Relaxed surfaces of Ba3ZnGa (Cmcm)

Miller indices refer to the conventional cell with roughly a = 5.9 Å, b = 23.2 Å, c = 5.9 Å. A slab's termination, or an adsorbate's site, needn't be the most stable one. Unless it was free, the lattice is the bulk crystal's, which may come from another functional.

A (010) slab with Ba2 beyond the crystal's formula (8 Ba, 2 Ga and 2 Zn atoms), relaxed in r2SCAN+rVV10:
12
Lattice="5.7908 0 0 0 5.7906 0 0 0 27.3552" pbc="T T F"
Ba 4.343 0 8.006
Ba 1.448 2.895 8.028
Zn 1.448 0 9.823
Ga 4.343 2.895 9.832
Ba 4.343 0 11.741
Ba 1.448 2.895 11.77
Ba 1.448 0 15.614
Ba 4.343 2.895 15.585
Zn 4.343 0 17.533
Ga 1.448 2.895 17.523
Ba 1.448 0 19.35
Ba 4.343 2.895 19.327

A (010) slab (6 Ba, 2 Ga and 2 Zn atoms), relaxed in r2SCAN+rVV10:
10
Lattice="5.7908 0 0 0 5.7906 0 0 0 23.6035" pbc="T T F"
Ba 4.343 0 7.924
Ba 1.448 2.895 7.924
Ga 1.448 0 9.695
Zn 4.343 2.895 9.703
Ba 4.343 0 11.802
Ba 1.448 2.895 11.801
Zn 1.448 0 13.901
Ga 4.343 2.895 13.909
Ba 4.343 0 15.68
Ba 1.448 2.895 15.68

A (010) slab with Ba6Zn2 beyond the crystal's formula (24 Ba, 6 Ga and 8 Zn atoms), relaxed in r2SCAN+rVV10:
38
Lattice="8.1893 0 0 -0.0004 8.1893 0 0 0 35.1322" pbc="T T F"
Ba 3.084 1.037 7.926
Ba 7.149 1.041 7.922
Ba 3.088 5.101 7.921
Ba 7.152 5.105 7.926
Ga 5.118 3.071 9.599
Zn 1.023 3.071 9.706
Zn 5.118 7.166 9.706
Ba 3.1 1.052 11.819
Ba 7.139 1.05 11.808
Ba 3.098 5.091 11.808
Ba 7.137 5.089 11.819
Ga 1.022 3.068 13.874
Zn 1.021 7.168 13.884
Ga 5.121 7.167 13.874
Zn 5.12 3.069 13.954
Ba 3.067 1.019 15.714
Ba 7.171 1.019 15.69
Ba 3.066 5.123 15.685
Ba 7.17 5.122 15.714
Ba 1.027 3.076 19.418
Ba 5.113 3.076 19.442
Ba 1.028 7.161 19.447
Ba 5.113 7.162 19.418
Zn 7.164 1.026 21.178
Zn 3.073 5.116 21.248
Ga 3.072 1.027 21.258
Ga 7.163 5.117 21.258
Ba 0.994 3.042 23.313
Ba 5.145 3.045 23.325
Ba 0.996 7.193 23.324
Ba 5.147 7.195 23.313
Zn 3.071 1.023 25.426
Zn 7.166 5.118 25.426
Ga 7.165 1.024 25.533
Ba 1.01 3.058 27.206
Ba 5.135 3.054 27.211
Ba 1.006 7.183 27.211
Ba 5.131 7.179 27.206
